Relaxed surfaces of MnCo2N3 (Imm2)

Miller indices refer to the conventional cell with roughly a = 3.0 Å, b = 9.1 Å, c = 4.3 Å. A slab's termination, or an adsorbate's site, needn't be the most stable one. Unless it was free, the lattice is the bulk crystal's, which may come from another functional.

A (010) slab (8 Co, 4 Mn and 12 N atoms), relaxed in r2SCAN:
24
Lattice="3.0689 0 0 0 4.3144 0 0 0 30.8723" pbc="T T F"
N 0 1.109 7.128
Co 1.534 1.943 7.423
Mn 0 0.065 8.579
N 1.534 3.303 8.666
N 0 1.018 10.106
Co 1.534 2.091 10.126
N 1.534 3.204 11.677
Co 0 4.298 11.694
N 0 1.179 13.179
Mn 1.534 2.227 13.161
N 1.534 3.213 14.648
Co 0 4.301 14.657
N 0 1.056 16.223
Co 1.534 2.144 16.214
Mn 0 0.069 17.71
N 1.534 3.336 17.692
N 0 1.047 19.194
Co 1.534 2.141 19.178
Co 0 4.248 20.746
N 1.534 3.175 20.766
N 0 1.146 22.206
Mn 1.534 2.223 22.293
Co 0 4.101 23.448
N 1.534 3.267 23.744

A (101) slab (20 Co, 10 Mn and 30 N atoms), relaxed in r2SCAN with the first 18 atoms held:
60
Lattice="5.2946 0 0 0 9.0806 0 0 0 24.9727" pbc="T T F"
N 3.545 0 10.33
N 0.897 4.54 10.33
Co 0.796 1.486 12.142
Co 3.444 3.055 12.142
Co 3.444 6.026 12.142
Co 0.796 7.595 12.142
Mn 3.512 0 12.19
Mn 0.865 4.54 12.19
N 1.766 0 12.831
N 4.314 1.481 12.761
N 1.667 3.059 12.761
N 4.413 4.54 12.831
N 1.667 6.021 12.761
N 4.314 7.6 12.761
Co 4.312 1.486 14.642
Co 1.665 3.055 14.642
Co 1.665 6.026 14.642
Co 4.312 7.595 14.642
Mn 1.684 0 7.35
Co 4.589 1.647 7.328
Co 1.942 2.893 7.328
Mn 4.331 4.54 7.35
Co 1.942 6.188 7.328
Co 4.589 7.433 7.328
N 2.843 1.381 7.669
N 0.196 3.159 7.669
N 0.196 5.922 7.669
N 2.843 7.699 7.669
N 5.188 0 7.847
N 2.541 4.54 7.847
Co 2.632 1.494 9.586
Co 5.28 3.047 9.586
Co 5.28 6.034 9.586
Co 2.632 7.587 9.586
Mn 5.289 0 9.731
Mn 2.642 4.54 9.731
N 0.854 1.476 10.253
N 3.501 3.065 10.253
N 3.501 6.016 10.253
N 0.854 7.605 10.253
Mn 1.756 0 14.681
Mn 4.403 4.54 14.681
N 0.013 0 15.297
N 2.541 1.495 15.267
N 5.189 3.045 15.267
N 2.66 4.54 15.297
N 5.189 6.036 15.267
N 2.541 7.585 15.267
Mn 5.288 0 17.167
Co 2.597 1.505 17.162
Co 5.245 3.035 17.162
Mn 2.641 4.54 17.167
Co 5.245 6.045 17.162
Co 2.597 7.575 17.162
N 3.634 0 17.608
N 0.81 1.445 17.637
N 3.457 3.096 17.637
N 0.987 4.54 17.608
N 3.457 5.985 17.637
N 0.81 7.636 17.637

A (031) slab (20 Co, 10 Mn and 30 N atoms), relaxed in r2SCAN with the first 20 atoms held:
60
Lattice="3.0689 0 0 0 15.8108 0 0 0 24.8918" pbc="T T F"
Mn 1.534 2.729 10.318
Co 0 5.279 10.293
Mn 0 10.634 10.318
Co 1.534 13.185 10.293
N 0 0.011 12.149
N 1.534 2.684 12.096
N 1.534 7.917 12.149
N 0 10.589 12.096
N 0 5.4 12.192
N 1.534 13.305 12.192
Co 0 3.573 12.725
Co 1.534 11.478 12.725
Co 1.534 0.906 12.771
Mn 1.534 6.261 12.796
Co 0 8.811 12.771
Mn 0 14.166 12.796
N 0 3.543 14.627
N 1.534 6.216 14.574
N 1.534 11.449 14.627
N 0 14.121 14.574
N 1.534 0.791 7.346
N 0 3.567 7.338
N 1.534 6.211 7.341
N 0 8.697 7.346
N 1.534 11.473 7.338
N 0 14.116 7.341
Co 0 1.825 7.809
Co 1.534 4.386 7.809
Mn 0 7.063 7.823
Co 1.534 9.731 7.809
Co 0 12.292 7.809
Mn 1.534 14.968 7.823
N 0 7.055 9.637
N 1.534 14.96 9.637
N 0 1.866 9.742
N 1.534 4.38 9.68
N 1.534 9.771 9.742
N 0 12.286 9.68
Co 0 0.039 10.253
Co 1.534 7.945 10.253
N 1.534 1.047 14.659
N 0 8.953 14.659
Co 0 7.123 15.18
Co 1.534 15.029 15.18
Mn 0 1.885 15.312
Co 1.534 4.424 15.265
Mn 1.534 9.79 15.312
Co 0 12.33 15.265
N 0 7.138 17.133
N 1.534 15.043 17.133
N 0 1.822 17.184
N 1.534 4.505 17.185
N 1.534 9.727 17.184
N 0 12.411 17.185
Co 1.534 2.72 17.503
Co 0 10.625 17.503
Co 0 0.058 17.602
Co 1.534 7.963 17.602
Mn 0 5.393 17.68
Mn 1.534 13.299 17.68

A (051) slab (28 Co, 14 Mn and 42 N atoms), relaxed in r2SCAN with the first 32 atoms held:
84
Lattice="3.0689 0 0 0 23.4053 0 0 0 25.8063" pbc="T T F"
Co 0 10.71 10.906
Co 1.534 22.413 10.906
N 0 7.254 11.063
N 1.534 18.957 11.063
N 1.534 4.579 11.544
Mn 1.534 8.223 11.471
N 0 16.282 11.544
Mn 0 19.926 11.471
Co 0 5.581 11.971
Co 1.534 17.284 11.971
N 0 1.978 12.162
N 1.534 13.681 12.162
Co 1.534 2.984 12.58
Co 0 14.687 12.58
N 0 11.23 12.737
N 1.534 22.933 12.737
Mn 0 0.497 13.145
Mn 1.534 12.199 13.145
N 1.534 8.555 13.218
N 0 20.258 13.218
Co 0 9.558 13.645
Co 1.534 21.26 13.645
N 0 5.955 13.835
N 1.534 17.657 13.835
Co 1.534 6.961 14.254
Co 0 18.663 14.254
N 1.534 3.504 14.411
N 0 15.207 14.411
Mn 0 4.473 14.819
Mn 1.534 16.176 14.819
N 0 0.829 14.892
N 1.534 12.532 14.892
N 1.534 1.572 7.208
N 0 13.274 7.208
Co 0 2.407 7.71
Co 1.534 14.11 7.71
N 1.534 10.878 7.861
N 0 22.581 7.861
Mn 1.534 0.113 8.145
Mn 0 11.815 8.145
N 0 8.389 8.343
N 1.534 20.092 8.343
Co 1.534 9.243 8.702
Co 0 20.945 8.702
N 1.534 5.787 8.939
N 0 17.489 8.939
Co 0 6.834 9.214
Co 1.534 18.536 9.214
N 0 3.309 9.36
N 1.534 15.011 9.36
Mn 1.534 4.292 9.753
Mn 0 15.995 9.753
N 1.534 0.599 9.897
N 0 12.301 9.897
Co 0 1.612 10.306
Co 1.534 13.315 10.306
N 1.534 9.703 10.499
N 0 21.406 10.499
Co 1.534 1.832 15.31
Co 0 13.535 15.31
N 0 9.896 15.513
N 1.534 21.598 15.513
Co 1.534 10.903 15.902
Co 0 22.605 15.902
N 1.534 7.489 16.072
N 0 19.192 16.072
Mn 0 8.416 16.56
Mn 1.534 20.119 16.56
N 0 4.842 16.663
Co 1.534 5.776 16.742
N 1.534 16.544 16.663
Co 0 17.479 16.742
N 1.534 2.279 17.216
N 0 13.981 17.216
Co 0 3.201 17.45
Co 1.534 14.904 17.45
N 1.534 11.35 17.766
N 0 23.053 17.766
Mn 1.534 0.64 18.043
Mn 0 12.342 18.043
N 0 8.738 18.296
N 1.534 20.441 18.296
Co 1.534 9.653 18.411
Co 0 21.356 18.411
